Relaxed crystal structures

KLaIrH5 (P4/nmm), relaxed in r2SCAN:
{"group": "P4/nmm", "origin": 2, "cell": {"a": 5.359, "c": 8.174}, "sites": [["La", "2a", 0.75, 0.25, 0], ["K", "2b", 0.75, 0.25, 0.5], ["Ir", "2c", 0.25, 0.25, 0.2089], ["H", "2c", 0.25, 0.25, 0.4167], ["H", "8j", 0.4714, 0.4714, 0.2161]]}

CsLaIrH5 (P4/nmm), relaxed in r2SCAN:
{"group": "P4/nmm", "origin": 2, "cell": {"a": 5.502, "c": 8.84}, "sites": [["La", "2a", 0.75, 0.25, 0], ["Cs", "2b", 0.75, 0.25, 0.5], ["Ir", "2c", 0.25, 0.25, 0.1846], ["H", "2c", 0.25, 0.25, 0.376], ["H", "8j", 0.4659, 0.4659, 0.1908]]}

CsLaRhH5 (P4/nmm), relaxed in r2SCAN:
{"group": "P4/nmm", "origin": 2, "cell": {"a": 5.517, "c": 8.799}, "sites": [["La", "2a", 0.75, 0.25, 0], ["Cs", "2b", 0.75, 0.25, 0.5], ["Rh", "2c", 0.25, 0.25, 0.185], ["H", "2c", 0.25, 0.25, 0.3782], ["H", "8j", 0.4646, 0.4646, 0.1863]]}
